Relaxed point defects in As2Te3 (P21/m)

Each is one defect in a periodic cell, named by the atoms that it adds and removes. Nearby atoms may have rearranged, and its site needn't be the most stable one. Unless it was free, the lattice is the bulk crystal's, which may come from another functional.

One Te vacancy (As32Te47, charge -2), relaxed in r2SCAN+rVV10:
79
Lattice="4.7071 0 10.0463 9.3086 0 -10.0916 0 16.2337 0" pbc="T T T"
As 8.243 10.184 -8.311
As 8.145 14.136 -8.32
As 7.99 2.029 -8.22
As 8.054 6.025 -8.007
Te 7.085 12.147 -6.66
Te 6.936 16.19 -6.691
Te 10.443 2.009 -6.605
Te 10.414 5.971 -6.622
Te 6.937 8.065 -6.628
Te 10.496 10.096 -6.646
Te 10.551 14.182 -6.643
Te 7.057 3.961 -6.504
Te 9.257 0.048 -3.491
Te 5.821 2.007 -3.507
Te 5.847 10.156 -3.477
Te 9.456 12.145 -3.532
Te 5.823 6.098 -3.418
Te 9.308 8.067 -3.428
Te 5.854 14.184 -3.445
As 11.64 4.041 -2.41
As 8.145 2.098 -2.32
As 8.232 10.162 -2.054
As 11.762 12.105 -2.036
As 4.658 12.176 -1.935
As 8.051 14.351 -1.865
As 4.624 0.104 -1.81
As 4.612 4.133 -1.804
As 4.645 8.055 -1.819
As 11.672 0.098 -1.66
As 8.11 6.263 -1.706
As 11.679 8.109 -1.664
Te 7.052 0.083 -0.172
Te 13.918 4.033 -0.1
Te 3.516 6.035 -0.053
Te 7.006 8.084 -0.098
Te 10.549 10.108 -0.072
Te 3.533 2.021 -0.038
Te 10.527 2.03 0.007
Te 10.502 6.074 0.001
Te 3.536 10.108 0.05
Te 3.538 14.195 0.031
Te 10.557 14.207 0.003
Te 7.031 4.044 0.112
Te 0.046 12.161 0.065
Te 7.057 12.175 0.071
As 5.987 14.328 1.566
As 9.463 0.018 1.683
As 9.459 8.032 1.705
As 1.979 4.034 1.819
As 5.759 5.987 1.786
As 2.479 12.282 1.801
As 5.746 2.169 1.933
As 2.441 8.262 1.935
As 5.905 10.349 1.911
As 9.321 12.228 1.934
As 2.403 0.031 2.002
As 9.104 4.072 1.952
Te 4.696 0.001 3.431
Te 8.142 1.985 3.421
Te 4.68 4.07 3.439
Te 8.156 6.113 3.406
Te 8.21 10.153 3.426
Te 4.74 12.229 3.412
Te 8.221 14.201 3.385
Te 4.638 8.089 3.451
Te 3.564 2.028 6.595
Te 7.084 4.052 6.634
Te 3.586 6.011 6.555
Te 7.008 8.093 6.611
Te 3.594 10.087 6.642
Te 7.11 12.153 6.601
Te 3.591 14.173 6.586
Te 7.027 16.227 6.606
As 5.862 14.212 8.114
As 5.863 6.007 8.188
As 5.884 10.015 8.228
As 5.86 2.028 8.268
Te 4.701 8.064 10.001
Te 4.701 16.224 9.977

One Te vacancy (As32Te47, charge -1, atomic moments summing to 0.6 μB), relaxed in r2SCAN+rVV10:
79
Lattice="4.7071 0 10.0463 9.3086 0 -10.0916 0 16.2337 0" pbc="T T T"
As 7.979 1.977 -8.337
As 8.251 10.169 -8.315
As 8.162 14.12 -8.323
As 8.041 6.014 -8.031
Te 10.495 10.115 -6.654
Te 7.057 12.139 -6.662
Te 6.932 16.195 -6.707
Te 10.42 1.999 -6.6
Te 6.927 3.959 -6.571
Te 10.343 5.939 -6.559
Te 6.927 8.072 -6.643
Te 10.531 14.178 -6.65
Te 9.235 0.017 -3.516
Te 5.797 2.003 -3.53
Te 5.824 10.155 -3.475
Te 9.443 12.144 -3.54
Te 5.814 6.111 -3.426
Te 9.292 8.077 -3.432
Te 5.841 14.183 -3.447
As 8.145 2.101 -2.408
As 11.79 4.03 -2.162
As 8.253 10.174 -2.05
As 11.765 12.101 -2.05
As 4.69 12.179 -1.943
As 8.055 14.351 -1.859
As 4.644 0.083 -1.815
As 4.642 4.132 -1.779
As 4.65 8.049 -1.831
As 11.701 0.089 -1.68
As 8.103 6.278 -1.724
As 11.715 8.113 -1.701
Te 7.041 0.087 -0.181
Te 3.516 2.004 -0.059
Te 13.943 4.041 -0.09
Te 3.502 6.034 -0.068
Te 6.99 8.088 -0.102
Te 10.532 10.115 -0.068
Te 13.986 16.232 -0.086
Te 10.503 2.008 -0.02
Te 10.472 6.097 0.008
Te 3.533 14.201 0.026
Te 10.536 14.201 0.009
Te 6.995 4.054 0.084
Te 3.524 10.104 0.057
Te 0.031 12.163 0.052
Te 7.033 12.177 0.057
As 5.974 14.335 1.571
As 9.471 8.067 1.694
As 9.467 16.181 1.708
As 5.83 6.017 1.764
As 2.479 12.288 1.793
As 2.041 4.036 1.936
As 2.483 8.297 1.934
As 5.925 10.376 1.931
As 9.349 12.219 1.923
As 2.408 0.035 1.998
As 5.79 2.196 1.974
As 9.177 4.087 1.98
Te 4.689 0.005 3.442
Te 8.113 2.007 3.446
Te 8.132 6.121 3.404
Te 8.2 10.171 3.441
Te 4.719 12.253 3.416
Te 8.212 14.209 3.374
Te 4.677 4.106 3.456
Te 4.651 8.112 3.467
Te 3.543 2.013 6.618
Te 7.08 4.041 6.634
Te 3.566 6.035 6.583
Te 7.01 8.097 6.605
Te 3.583 10.078 6.636
Te 7.101 12.169 6.595
Te 3.592 14.165 6.583
Te 7.028 16.225 6.601
As 5.897 14.151 8.081
As 5.904 5.998 8.165
As 5.919 2.002 8.266
As 5.884 9.983 8.255
Te 4.695 8.067 10.005

One As vacancy (As31Te48, charge -3), relaxed in r2SCAN+rVV10:
79
Lattice="4.7071 0 10.0463 9.3086 0 -10.0916 0 16.2337 0" pbc="T T T"
Te 9.307 8.121 -10.067
Te 9.314 16.221 -10.073
As 8.131 10.2 -8.293
As 8.147 14.179 -8.304
As 8.06 1.984 -8.214
As 8.051 6.162 -8.231
Te 10.409 2.052 -6.676
Te 10.413 6.068 -6.679
Te 6.968 8.116 -6.683
Te 10.521 10.141 -6.665
Te 10.527 14.184 -6.676
Te 6.969 16.211 -6.678
Te 6.916 4.043 -6.618
Te 7.008 12.162 -6.642
Te 9.368 0.055 -3.483
Te 9.256 4.063 -3.45
Te 9.387 8.063 -3.494
Te 5.918 10.126 -3.472
Te 9.429 12.17 -3.501
Te 5.919 14.209 -3.465
Te 5.768 2.032 -3.434
Te 5.787 6.096 -3.424
As 11.793 12.147 -2.091
As 4.8 12.154 -2.014
As 11.649 0.137 -1.88
As 8.089 2.129 -1.931
As 8.126 5.953 -1.948
As 11.677 7.972 -1.894
As 8.238 10.082 -1.907
As 8.176 14.291 -1.863
As 4.592 0.12 -1.788
As 4.625 8.015 -1.798
As 4.59 4.062 -1.744
Te 10.505 2.033 -0.054
Te 6.985 4.045 -0.091
Te 13.934 4.052 -0.058
Te 10.513 6.062 -0.051
Te 3.515 2.02 -0.028
Te 3.523 6.076 -0.024
Te 7.05 8.143 -0.023
Te 3.526 10.151 0.022
Te 10.542 10.162 0.005
Te 0.018 12.178 0.039
Te 7.069 12.178 0.008
Te 3.53 14.204 0.041
Te 10.547 14.197 0.014
Te 7.043 16.204 -0.044
As 9.448 0.041 1.6
As 9.439 8.069 1.59
As 1.987 4.08 1.777
As 2.334 8.231 1.809
As 5.983 10.131 1.825
As 2.426 12.192 1.833
As 9.352 12.182 1.841
As 2.376 16.133 1.799
As 5.771 2.086 1.946
As 5.767 6.072 1.894
As 5.963 14.197 1.873
As 9.272 4.081 2.014
Te 8.183 2.005 3.419
Te 4.668 4.059 3.437
Te 8.193 6.119 3.415
Te 4.701 8.09 3.408
Te 8.201 10.144 3.411
Te 4.71 12.167 3.418
Te 8.205 14.193 3.432
Te 4.686 0.014 3.458
Te 7.055 -0.002 6.641
Te 6.938 4.07 6.614
Te 3.612 10.11 6.615
Te 7.121 12.171 6.607
Te 3.623 14.207 6.606
Te 3.493 2.052 6.663
Te 3.501 6.068 6.656
Te 7.07 8.116 6.653
As 5.71 2.044 8.139
As 5.719 6.038 8.157
As 5.961 10.122 8.222
As 5.922 14.21 8.212

One interstitial Te atom (As32Te49, charge -2), loosely relaxed in r2SCAN+rVV10:
81
Lattice="4.7071 0 10.0463 9.3086 0 -10.0916 0 16.2337 0" pbc="T T T"
Te 9.321 12.142 -10.061
As 8.115 13.996 -8.376
As 8.025 6.269 -8.327
As 8.046 10.157 -8.325
As 7.832 2.072 -8.066
Te 10.371 6.249 -6.783
Te 6.913 8.138 -6.712
Te 10.472 10.123 -6.71
Te 6.965 12.121 -6.693
Te 10.498 14.038 -6.707
Te 6.782 16.199 -6.657
Te 6.87 4.121 -6.645
Te 9.831 1.336 -6.386
Te 5.944 10.203 -3.644
Te 9.417 12.138 -3.55
Te 9.214 4.019 -3.539
Te 5.719 6.011 -3.528
Te 9.36 8.056 -3.543
Te 5.849 14.281 -3.47
Te 5.726 2.021 -3.429
Te 9.3 16.12 -3.371
As 8.168 10.15 -2.055
As 4.73 12.079 -2.116
As 11.668 12.118 -2.087
As 8.239 5.969 -2.002
As 4.577 7.873 -1.976
As 8.106 2.117 -1.873
As 11.678 8.054 -1.922
As 11.822 3.944 -1.81
As 4.616 3.989 -1.826
As 7.996 14.301 -1.771
As 4.601 0.114 -1.735
As 11.512 16.14 -1.738
Te 10.419 1.958 -0.097
Te 7.016 4.044 -0.086
Te 10.442 6.084 -0.138
Te 3.561 6.162 -0.136
Te 13.968 8.13 -0.09
Te 6.993 8.151 -0.12
Te 3.53 10.164 -0.091
Te 10.518 10.152 -0.091
Te 6.942 16.191 -0.079
Te 3.529 2.016 0.013
Te 13.932 4.003 -0.031
Te 6.998 12.12 0.002
Te 10.501 14.09 -0.022
Te 3.503 14.188 0.041
As 9.265 8.19 1.585
As 5.877 6.306 1.659
As 2.3 8.285 1.739
As 5.824 10.209 1.695
As 9.285 4.152 1.775
As 2.19 4.467 1.801
As 2.347 12.121 1.765
As 9.247 12.116 1.776
As 2.267 15.991 1.807
As 9.311 16.153 1.798
As 5.961 2.108 1.921
As 5.792 14.215 1.895
Te 8.236 6.177 3.272
Te 4.631 8.073 3.322
Te 8.158 10.068 3.345
Te 8.262 1.933 3.359
Te 4.681 12.118 3.399
Te 8.179 14.135 3.426
Te 4.665 16.213 3.399
Te 5.462 4.148 3.572
Te 2.773 3.09 3.954
Te 6.973 8.044 6.518
Te 3.592 10.114 6.504
Te 7.13 12.127 6.503
Te 3.53 5.991 6.648
Te 3.565 14.192 6.591
Te 6.983 -0.001 6.663
Te 7.003 3.991 6.72
Te 3.572 1.91 6.819
As 5.951 10.091 7.966
As 5.817 5.973 8.284
As 5.759 14.308 8.277
As 5.941 1.934 8.358
Te 4.71 16.144 10.04

One interstitial Te atom (As32Te49, charge -1, atomic moments summing to 0.6 μB), relaxed in r2SCAN+rVV10:
81
Lattice="4.7071 0 10.0463 9.3086 0 -10.0916 0 16.2337 0" pbc="T T T"
As 8.066 6.297 -8.361
As 8.1 13.996 -8.378
As 8.075 10.172 -8.333
As 7.821 2.063 -8.05
Te 10.338 6.245 -6.769
Te 6.912 8.148 -6.72
Te 10.488 10.127 -6.704
Te 6.974 12.119 -6.693
Te 10.507 14.035 -6.71
Te 6.781 16.185 -6.653
Te 6.87 4.105 -6.625
Te 9.832 1.307 -6.386
Te 5.947 10.193 -3.648
Te 9.432 12.118 -3.566
Te 9.221 4.016 -3.526
Te 5.776 6.031 -3.521
Te 9.355 8.061 -3.549
Te 5.845 14.259 -3.461
Te 5.734 2.022 -3.43
Te 9.28 16.109 -3.37
As 8.21 10.155 -2.093
As 4.742 12.096 -2.115
As 11.698 12.105 -2.098
As 8.168 5.994 -1.971
As 4.625 7.949 -1.958
As 8.08 2.112 -1.866
As 11.674 8.039 -1.93
As 11.715 3.944 -1.842
As 4.607 3.999 -1.794
As 7.986 14.313 -1.75
As 11.505 16.147 -1.752
As 4.584 0.116 -1.742
Te 10.425 1.955 -0.098
Te 7.025 4.039 -0.08
Te 13.904 4.008 -0.057
Te 10.447 6.089 -0.127
Te 3.557 6.173 -0.145
Te 7.002 8.134 -0.108
Te 13.969 8.13 -0.085
Te 3.54 10.14 -0.079
Te 10.527 10.146 -0.086
Te 6.932 16.199 -0.086
Te 3.516 2.026 0
Te 0.015 12.144 0.032
Te 7 12.116 0.019
Te 10.503 14.086 -0.017
Te 3.502 14.186 0.035
As 9.315 8.19 1.617
As 5.886 6.3 1.665
As 2.334 8.294 1.74
As 5.838 10.208 1.716
As 9.299 4.14 1.806
As 2.12 4.447 1.766
As 2.348 12.126 1.778
As 9.253 12.106 1.761
As 2.263 15.995 1.813
As 9.304 16.118 1.811
As 5.789 14.201 1.879
As 5.946 2.1 1.974
Te 8.225 6.171 3.289
Te 4.631 8.071 3.339
Te 8.255 1.931 3.372
Te 8.163 10.066 3.356
Te 4.691 12.119 3.402
Te 8.184 14.128 3.42
Te 4.649 16.201 3.408
Te 5.429 4.151 3.586
Te 2.754 3.095 3.947
Te 7.018 8.045 6.513
Te 3.623 10.11 6.497
Te 7.147 12.132 6.499
Te 3.515 5.992 6.615
Te 3.557 14.18 6.584
Te 6.971 0.002 6.653
Te 7.044 4.009 6.707
Te 3.536 1.911 6.801
As 5.988 10.109 7.943
As 5.799 5.977 8.234
As 5.925 1.943 8.349
As 5.755 14.321 8.28
Te 4.704 16.153 10.02

One interstitial As atom (As33Te48, charge +5), relaxed in r2SCAN+rVV10:
81
Lattice="4.7071 0 10.0463 9.3086 0 -10.0916 0 16.2337 0" pbc="T T T"
As 7.925 1.664 -8.566
As 8.115 14.12 -8.352
As 8.164 10.285 -8.259
As 8.864 4.12 -7.277
Te 6.986 -0.001 -6.733
Te 6.973 8.258 -6.718
Te 10.459 10.128 -6.661
Te 6.973 12.191 -6.687
Te 10.475 14.192 -6.613
Te 10.629 6.024 -6.493
Te 10.558 2.206 -6.406
Te 6.598 4.452 -5.891
Te 5.899 6 -3.575
Te 9.344 8.112 -3.509
Te 9.375 12.135 -3.48
Te 5.902 14.196 -3.46
Te 9.342 16.226 -3.514
Te 5.751 1.901 -3.429
Te 9.378 3.988 -3.437
Te 5.846 10.122 -3.427
As 8.167 5.946 -2.099
As 8.063 1.874 -1.953
As 11.655 8.069 -2.007
As 4.881 12.159 -1.989
As 8.221 14.061 -2.016
As 4.568 3.888 -1.869
As 11.76 4.044 -1.859
As 11.688 16.223 -1.935
As 8.21 10.101 -1.839
As 11.772 12.148 -1.809
As 4.559 -0.001 -1.748
As 4.473 8.252 -1.697
Te 10.506 2.015 -0.064
Te 10.499 6.168 -0.09
Te 10.517 10.172 -0.058
Te 7.005 12.183 -0.079
Te 3.513 2.016 -0.03
Te 3.501 6.071 0.004
Te 7.013 8.147 0.039
Te 3.464 10.126 -0.036
Te 0.02 12.212 -0.012
Te 10.533 14.212 -0.016
Te 7.017 16.221 0.041
Te 7.07 4.063 0.076
Te 3.477 14.19 0.108
As 12.579 6.556 1.5
As 2.361 8.124 1.721
As 5.865 10.089 1.719
As 9.409 12.196 1.743
As 5.921 1.883 1.776
As 9.219 8.252 1.778
As 5.844 14.128 1.837
As 2.474 16.025 1.832
As 9.284 16.17 1.793
As 9.078 4.105 1.861
As 5.821 6.14 1.958
As 2.359 12.218 2.097
As 2.697 4.078 2.252
Te 8.152 1.996 3.394
Te 8.128 6.166 3.421
Te 4.654 8.166 3.415
Te 8.136 10.179 3.363
Te 8.213 14.176 3.391
Te 4.719 16.152 3.426
Te 4.686 12.16 3.463
Te 4.928 4.07 3.612
Te 3.533 10.225 6.546
Te 7.096 12.232 6.465
Te 3.586 2.047 6.612
Te 7.081 4.058 6.62
Te 3.58 6.124 6.597
Te 7.09 8.189 6.578
Te 3.56 14.232 6.59
Te 7.117 16.208 6.592
As 5.892 10.242 7.888
As 5.899 14.161 7.978
As 5.834 2.068 8.257
As 5.878 6.056 8.283
Te 4.797 4.057 9.908
Te 4.703 8.16 10.016
Te 4.701 16.21 10.008

One interstitial As atom (As33Te48, charge +3), loosely relaxed in r2SCAN+rVV10:
81
Lattice="4.7071 0 10.0463 9.3086 0 -10.0916 0 16.2337 0" pbc="T T T"
As 8.204 10.198 -8.482
As 8.279 14.21 -8.389
As 8.187 6.048 -8.282
As 8.08 1.985 -8.135
Te 10.548 10.149 -6.754
Te 7.036 8.14 -6.723
Te 7.061 12.155 -6.749
Te 10.528 14.215 -6.715
Te 6.972 16.195 -6.684
Te 10.391 1.965 -6.604
Te 6.921 4.074 -6.626
Te 10.43 6.053 -6.628
As 8.232 10.225 -5.088
Te 5.809 2.055 -3.475
Te 5.876 14.26 -3.498
Te 9.303 0.024 -3.442
Te 9.291 4.081 -3.44
Te 5.792 6.051 -3.439
Te 9.315 8.137 -3.374
Te 5.9 10.141 -3.432
Te 9.393 12.123 -3.389
As 11.935 12.083 -2.098
As 4.721 12.277 -2.09
As 4.686 3.979 -1.89
As 11.573 0.116 -1.8
As 4.604 0.152 -1.8
As 8.161 2.098 -1.846
As 11.641 4.056 -1.819
As 8.102 5.946 -1.776
As 4.58 7.889 -1.797
As 11.762 7.992 -1.789
As 8.058 14.428 -1.81
As 8.227 10.088 -1.728
Te 6.99 0.021 -0.064
Te 3.478 2.026 -0.089
Te 10.482 2.027 -0.095
Te 6.965 4.033 -0.078
Te 13.993 4.051 -0.085
Te 10.509 6.08 -0.086
Te 3.494 6.057 -0.047
Te 10.511 10.15 0.019
Te 0.05 12.206 -0.044
Te 3.538 14.217 0.002
Te 10.497 14.202 0.012
Te 7.014 8.092 0.075
Te 3.547 10.138 0.051
Te 7.001 12.192 0.086
As 2.481 8.134 1.708
As 9.44 16.074 1.725
As 9.287 8.274 1.757
As 5.847 10.214 1.809
As 2.441 12.241 1.757
As 9.23 12.165 1.753
As 5.859 14.221 1.814
As 2.356 16.187 1.788
As 5.845 6.149 1.932
As 9.238 4.094 2.041
As 5.763 2.086 2.067
As 2.22 4.026 2.103
Te 4.635 0.003 3.447
Te 4.647 8.099 3.431
Te 8.189 10.154 3.43
Te 4.687 12.198 3.403
Te 8.206 14.199 3.396
Te 8.098 2.066 3.481
Te 4.568 4.039 3.542
Te 8.119 6.125 3.466
Te 3.686 10.083 6.541
Te 7.132 12.215 6.53
Te 7.032 0.051 6.569
Te 3.463 2.022 6.625
Te 7.003 4.032 6.577
Te 3.52 6.071 6.641
Te 7.091 8.066 6.587
Te 3.609 14.178 6.579
As 5.869 2.031 8.12
As 5.975 10.056 8.071
As 5.867 14.273 8.116
As 5.834 5.945 8.226
Te 4.732 8.099 9.981
Te 4.71 16.231 10.029

One interstitial As atom (As33Te48, charge +4, atomic moments summing to 0.7 μB), relaxed in r2SCAN+rVV10:
81
Lattice="4.7071 0 10.0463 9.3086 0 -10.0916 0 16.2337 0" pbc="T T T"
As 7.895 1.584 -8.56
As 7.915 6.521 -8.524
As 8.168 14.111 -8.356
As 8.163 10.259 -8.286
As 8.774 3.935 -7.403
Te 6.969 8.195 -6.699
Te 6.999 12.187 -6.669
Te 6.989 16.198 -6.698
Te 10.469 10.163 -6.623
Te 10.49 14.162 -6.647
Te 10.473 6.022 -6.429
Te 10.515 2.176 -6.278
Te 6.561 4.116 -6.029
Te 9.127 4.067 -3.493
Te 9.366 8.109 -3.516
Te 5.94 10.11 -3.458
Te 9.43 12.112 -3.498
Te 5.937 14.182 -3.469
Te 9.371 16.225 -3.537
Te 5.719 1.954 -3.417
Te 5.717 6.173 -3.388
As 8.268 14.092 -2.095
As 7.993 2.058 -1.982
As 7.989 5.968 -1.958
As 11.637 8.058 -1.996
As 4.99 12.152 -1.998
As 11.662 16.211 -1.987
As 11.813 4.053 -1.907
As 8.23 10.073 -1.927
As 11.774 12.114 -1.806
As 4.53 0.157 -1.741
As 4.589 4.108 -1.682
As 4.559 8.045 -1.723
Te 3.459 2.053 -0.056
Te 7.007 4.052 -0.09
Te 3.457 6.055 -0.052
Te 10.531 6.131 -0.067
Te 7.013 12.19 -0.084
Te 10.515 2.044 -0.039
Te 0.017 8.169 0.019
Te 10.552 10.169 -0.03
Te 0.019 12.193 0.021
Te 10.546 14.221 -0.031
Te 0.028 16.208 -0.024
Te 7.004 8.156 0.064
Te 3.47 10.152 0.107
Te 3.481 14.188 0.128
Te 7.019 16.226 0.086
As 5.828 10.137 1.738
As 5.92 1.827 1.792
As 9.237 8.228 1.821
As 2.309 8.304 1.835
As 9.462 12.178 1.789
As 5.859 14.143 1.816
As 2.444 16.006 1.821
As 9.298 16.135 1.786
As 2.428 12.199 1.942
As 9.293 4.082 2.044
As 5.799 6.175 1.979
As 2.61 4.088 2.51
Te 8.136 1.968 3.414
Te 8.197 10.191 3.392
Te 8.226 14.166 3.389
Te 4.737 16.169 3.43
Te 8.139 6.166 3.453
Te 4.702 8.189 3.453
Te 4.681 12.165 3.474
Te 4.902 4.105 3.717
Te 7.082 12.216 6.447
Te 3.571 2.037 6.53
Te 3.527 6.145 6.522
Te 7.178 8.234 6.513
Te 7.165 16.19 6.539
Te 7.094 4.106 6.55
Te 3.562 10.178 6.564
Te 3.562 14.233 6.593
As 5.947 10.218 7.873
As 5.914 14.152 7.941
As 5.877 2.093 8.099
As 5.862 6.052 8.092
Te 4.774 4.08 9.696

Te in place of one As atom (As31Te49, charge +1), loosely relaxed in r2SCAN+rVV10:
80
Lattice="4.7071 0 10.0463 9.3086 0 -10.0916 0 16.2337 0" pbc="T T T"
As 8.172 10.221 -8.317
As 8.207 14.134 -8.311
As 8.07 1.952 -8.175
As 8.052 6.192 -8.164
Te 6.938 8.145 -6.654
Te 10.528 10.159 -6.686
Te 7.038 12.169 -6.678
Te 10.541 14.179 -6.684
Te 6.945 16.203 -6.665
Te 6.873 4.059 -6.615
Te 10.284 1.901 -6.519
Te 10.31 6.218 -6.532
Te 9.339 0.015 -3.459
Te 9.268 4.077 -3.467
Te 5.939 10.119 -3.528
Te 9.444 12.175 -3.511
Te 5.927 14.22 -3.5
Te 5.781 2.042 -3.443
Te 5.791 6.08 -3.44
Te 9.349 8.111 -3.447
As 4.815 12.143 -2.129
As 11.827 12.149 -2.132
As 8.229 10.083 -1.954
As 8.217 14.233 -1.958
As 11.602 4.055 -1.9
As 4.609 0.115 -1.813
As 11.612 0.134 -1.798
As 8.09 2.089 -1.82
As 4.629 4.054 -1.811
As 8.124 6.021 -1.812
As 4.647 7.993 -1.829
As 11.657 7.972 -1.811
Te 3.483 2.011 -0.084
Te 10.485 2.027 -0.104
Te 13.947 4.047 -0.124
Te 6.974 4.051 -0.091
Te 3.494 6.095 -0.092
Te 10.489 6.076 -0.104
Te 7.009 0.001 -0.039
Te 14.009 0.002 -0.049
Te 7.01 8.12 -0.036
Te 14.011 8.121 -0.044
Te 3.53 10.162 0.047
Te 10.534 10.164 0.021
Te 7.042 12.188 0.043
Te 10.542 14.203 0.02
Te 0.035 12.183 0.067
Te 3.537 14.2 0.051
As 9.371 8.276 1.732
As 9.416 16.09 1.711
As 2.379 8.292 1.768
As 5.878 10.226 1.768
As 2.383 12.183 1.799
As 9.382 12.186 1.781
As 5.918 14.15 1.764
As 2.432 16.072 1.75
As 5.859 1.957 1.888
As 5.835 6.194 1.911
Te 2.213 4.063 2.043
As 9.214 4.084 2.051
Te 8.111 2.017 3.447
Te 4.672 8.138 3.416
Te 8.226 10.157 3.383
Te 4.747 12.17 3.39
Te 8.238 14.193 3.384
Te 4.686 16.215 3.406
Te 4.735 4.062 3.535
Te 8.111 6.123 3.46
Te 7.032 0.015 6.609
Te 3.481 2.038 6.623
Te 6.984 4.069 6.635
Te 3.489 6.091 6.619
Te 7.043 8.104 6.598
Te 3.627 10.119 6.555
Te 7.133 12.173 6.564
Te 3.629 14.208 6.57
As 5.911 10.062 8.114
As 5.892 14.25 8.123
As 5.837 6.016 8.242
As 5.801 2.073 8.257

As in place of one Te atom (As33Te47, charge -1), relaxed in r2SCAN+rVV10:
80
Lattice="4.7071 0 10.0463 9.3086 0 -10.0916 0 16.2337 0" pbc="T T T"
As 8.184 10.217 -8.3
As 8.222 14.143 -8.301
As 8.153 1.997 -8.166
As 8.134 6.145 -8.157
Te 6.988 0.007 -6.678
Te 6.979 8.101 -6.666
Te 10.532 10.14 -6.676
Te 7.049 12.163 -6.659
Te 10.549 14.196 -6.678
Te 10.439 2.023 -6.608
Te 6.877 4.056 -6.615
Te 10.445 6.104 -6.588
Te 9.34 0.025 -3.458
Te 5.779 2.027 -3.451
Te 9.264 4.067 -3.466
Te 5.791 6.093 -3.45
Te 9.352 8.089 -3.473
Te 5.936 10.118 -3.52
Te 9.453 12.168 -3.527
Te 5.934 14.214 -3.499
As 11.773 12.143 -2.193
As 4.813 12.149 -2.129
As 4.631 4.053 -1.857
As 8.191 9.999 -1.914
As 8.154 14.342 -1.88
As 4.603 0.141 -1.774
As 11.593 0.147 -1.816
As 8.109 2.112 -1.832
As 11.711 4.05 -1.835
As 8.149 5.989 -1.831
As 4.65 7.965 -1.785
As 11.638 7.959 -1.844
Te 3.461 2.038 -0.098
Te 10.49 2.038 -0.105
Te 6.964 4.049 -0.113
Te 3.478 6.059 -0.097
Te 10.499 6.063 -0.103
Te 7.023 8.127 -0.071
Te 7.027 16.216 -0.078
Te 10.537 10.15 0.029
Te 10.547 14.205 0.036
Te 3.53 10.157 0.055
Te 0.041 12.182 0.084
Te 7.039 12.181 0.06
Te 3.54 14.202 0.062
As 9.368 8.252 1.734
As 5.91 14.161 1.749
As 2.403 16.104 1.749
As 9.414 16.1 1.708
As 2.359 8.26 1.771
As 5.873 10.202 1.753
As 2.372 12.182 1.807
As 9.384 12.182 1.791
As 5.652 2.221 2.077
As 9.194 4.081 2.069
As 5.655 5.964 2.082
As 2.386 4.081 2.189
Te 4.644 0.054 3.415
Te 4.624 8.068 3.439
Te 8.228 10.132 3.382
Te 4.756 12.167 3.396
Te 8.243 14.203 3.38
Te 8.031 2.056 3.463
As 4.577 4.071 3.464
Te 8.047 6.076 3.482
Te 3.638 10.11 6.542
Te 7.139 12.175 6.549
Te 7.038 0.007 6.602
Te 3.482 2.046 6.622
Te 6.964 4.065 6.585
Te 3.497 6.069 6.608
Te 7.052 8.11 6.589
Te 3.644 14.21 6.556
As 5.913 10.06 8.092
As 5.897 14.252 8.105
As 5.81 2.084 8.24
As 5.849 6.007 8.234
Te 4.68 4.049 9.939
Te 4.705 0.001 10.038
Te 4.707 8.112 10.039
